Relaxed surfaces of GeCd2Te4 (P-42m)

Miller indices refer to the conventional cell with roughly a = 6.3 Å, c = 6.0 Å. A slab's termination, or an adsorbate's site, needn't be the most stable one. Unless it was free, the lattice is the bulk crystal's, which may come from another functional.

A (001) slab (6 Cd, 3 Ge and 12 Te atoms), relaxed in r2SCAN+rVV10 with the first 10 atoms held:
21
Lattice="6.4552 0 0 0 6.4552 0 0 0 30.2734" pbc="T T F"
Te 4.808 1.647 11.704
Te 1.647 4.808 11.704
Ge 0 0 12.88
Te 1.647 1.647 14.056
Te 4.808 4.808 14.056
Cd 3.228 0 15.725
Cd 0 3.228 15.725
Te 4.808 1.647 17.394
Te 1.647 4.808 17.394
Ge 0 0 18.57
Te 1.649 1.56 8.333
Te 4.895 4.806 8.333
Ge 1.021 5.434 8.258
Cd 3.373 0.007 10.006
Cd 6.448 3.082 10.006
Te 1.568 1.558 19.892
Te 4.897 4.887 19.892
Cd 0.009 3.225 21.557
Cd 3.231 6.446 21.557
Te 4.227 2.228 23.124
Te 2.242 4.213 23.128

A (001) slab (12 Cd, 6 Ge and 24 Te atoms), relaxed in r2SCAN+rVV10:
42
Lattice="9.129 0 0 0 9.129 0 0 0 31.4494" pbc="T T F"
Ge 0 0 6.937
Te 2.239 0 8.333
Te 6.89 0 8.333
Te 1.393 4.565 8.331
Te 7.736 4.565 8.331
Cd 2.077 2.318 9.99
Cd 7.052 2.318 9.99
Cd 2.077 6.811 9.99
Cd 7.052 6.811 9.99
Te 4.565 2.357 11.392
Te 4.565 6.772 11.392
Te 0 2.325 11.862
Te 0 6.804 11.862
Ge 4.565 4.565 12.789
Ge 0 0 12.976
Te 2.376 0 14.046
Te 6.753 0 14.046
Te 2.278 4.565 14.057
Te 6.851 4.565 14.057
Cd 2.303 2.262 15.725
Cd 6.826 2.262 15.725
Cd 2.303 6.867 15.725
Cd 6.826 6.867 15.725
Te 4.565 2.189 17.403
Te 0 2.287 17.392
Te 0 6.842 17.392
Te 4.565 6.94 17.403
Ge 4.565 4.565 18.473
Ge 0 0 18.661
Te 2.239 4.565 19.588
Te 6.89 4.565 19.588
Te 2.207 0 20.057
Te 6.922 0 20.057
Cd 2.246 2.487 21.46
Cd 6.883 2.487 21.46
Cd 2.246 6.642 21.46
Cd 6.883 6.642 21.46
Te 4.565 2.325 23.117
Te 0 3.172 23.119
Te 0 5.957 23.119
Te 4.565 6.804 23.117
Ge 4.565 4.565 24.513

A (112) slab (10 Cd, 5 Ge and 20 Te atoms), relaxed in r2SCAN+rVV10 with the first 14 atoms held:
35
Lattice="9.129 0 0 0 10.757 0 0 0 25.6876" pbc="T T F"
Cd 2.282 2.578 11.045
Cd 6.847 2.578 11.045
Te 2.329 5.397 11.255
Te 6.8 5.397 11.255
Te 0 8.618 12.019
Te 4.565 8.538 12.068
Ge 0 6.019 12.253
Cd 2.282 9.461 13.46
Cd 6.847 9.461 13.46
Te 2.235 1.523 13.669
Te 6.894 1.523 13.669
Te 4.565 4.744 14.433
Te 0 4.665 14.483
Ge 4.565 2.145 14.667
Ge 0 2.91 7.243
Te 0 5.548 7.222
Te 4.565 4.568 7.555
Te 3.178 8.909 8.06
Te 5.951 8.909 8.06
Cd 2.458 6.125 8.575
Cd 6.671 6.125 8.575
Te 4.565 2.13 9.275
Te 0 1.633 9.59
Ge 4.565 10.161 10.042
Cd 2.231 5.767 15.774
Cd 6.898 5.767 15.774
Te 2.356 8.503 16.117
Te 6.773 8.503 16.117
Te 0 0.674 16.805
Te 4.565 1.161 17.094
Ge 0 8.775 17.511
Cd 2.047 2.292 17.608
Cd 7.082 2.292 17.608
Te 1.394 4.825 18.483
Te 7.735 4.825 18.483

A (101) slab (16 Cd, 8 Ge and 32 Te atoms), relaxed in r2SCAN+rVV10 with the first 30 atoms held:
56
Lattice="8.6048 0 0 0 12.9104 0 0 0 31.4535" pbc="T T F"
Te 3.304 4.808 11.458
Te 3.304 11.263 11.458
Cd 5.643 3.228 11.621
Cd 5.643 9.683 11.621
Te 7.982 4.808 11.784
Te 7.982 11.263 11.784
Te 0.933 1.647 13.549
Te 0.933 8.102 13.549
Cd 3.222 0 13.755
Ge 7.525 0 13.755
Cd 3.222 6.455 13.755
Ge 7.525 6.455 13.755
Te 5.511 1.647 13.962
Te 5.511 8.102 13.962
Te 7.067 4.808 15.727
Te 7.067 11.263 15.727
Cd 0.801 3.228 15.89
Cd 0.801 9.683 15.89
Te 3.14 4.808 16.053
Te 3.14 11.263 16.053
Te 4.695 1.647 17.817
Te 4.695 8.102 17.817
Ge 2.682 0 18.024
Cd 6.984 0 18.024
Ge 2.682 6.455 18.024
Cd 6.984 6.455 18.024
Te 0.669 1.647 18.231
Te 0.669 8.102 18.231
Te 2.224 4.808 19.995
Te 2.224 11.263 19.995
Te 4.097 5.375 7.214
Te 3.793 11.659 7.214
Te 7.59 10.656 7.401
Cd 1.608 10.144 7.883
Cd 2.955 3.262 8.314
Te 5.914 8.455 9.04
Te 5.629 1.65 9.248
Cd 7.769 12.642 9.292
Ge 3.64 12.849 9.44
Ge 4.026 6.549 9.536
Te 1.504 1.455 9.701
Te 1.879 8.073 9.724
Cd 8.005 6.926 9.969
Cd 4.58 3.277 20.092
Cd 4.618 9.707 20.141
Te 7.111 10.991 20.13
Te 6.898 4.8 20.341
Cd 2.091 0.65 21.642
Ge 6.369 12.865 21.852
Ge 6.024 6.164 22.403
Cd 2.033 6.346 22.366
Te 4.298 8.174 22.488
Te 8.257 1.488 22.557
Te 4.444 1.959 22.651
Te 8.167 6.994 23.582
Te 4.199 4.668 23.746

A (102) slab (8 Cd, 4 Ge and 16 Te atoms), relaxed in r2SCAN+rVV10 with the first 10 atoms held:
28
Lattice="6.4552 0 0 0 14.1086 0 0 0 25.6561" pbc="T T F"
Cd 0 12.302 11.095
Te 1.647 7.169 11.534
Te 4.808 0.313 11.985
Ge 0 2.295 12.397
Cd 3.228 9.349 12.397
Te 4.808 4.276 12.809
Te 1.647 11.529 13.26
Cd 0 6.395 13.698
Te 1.647 1.262 14.137
Te 4.808 8.515 14.588
Te 4.812 1.986 7.65
Ge 5.403 13.68 8.61
Te 4.798 6.471 8.769
Te 1.548 13.128 8.845
Cd 5.944 4.003 9.158
Cd 3.039 1.197 9.787
Ge 6.225 8.052 10.063
Te 4.796 10.193 10.107
Te 1.671 3.412 10.725
Cd 3.002 3.563 15.009
Ge 0.048 10.453 15.05
Te 2.232 6.175 15.283
Te 5.034 12.604 15.322
Cd 6.435 0.719 16.383
Cd 2.831 12.136 16.909
Te 1.38 9.845 17.135
Te 4.232 2.295 17.324
Te 2.276 0.487 18.174
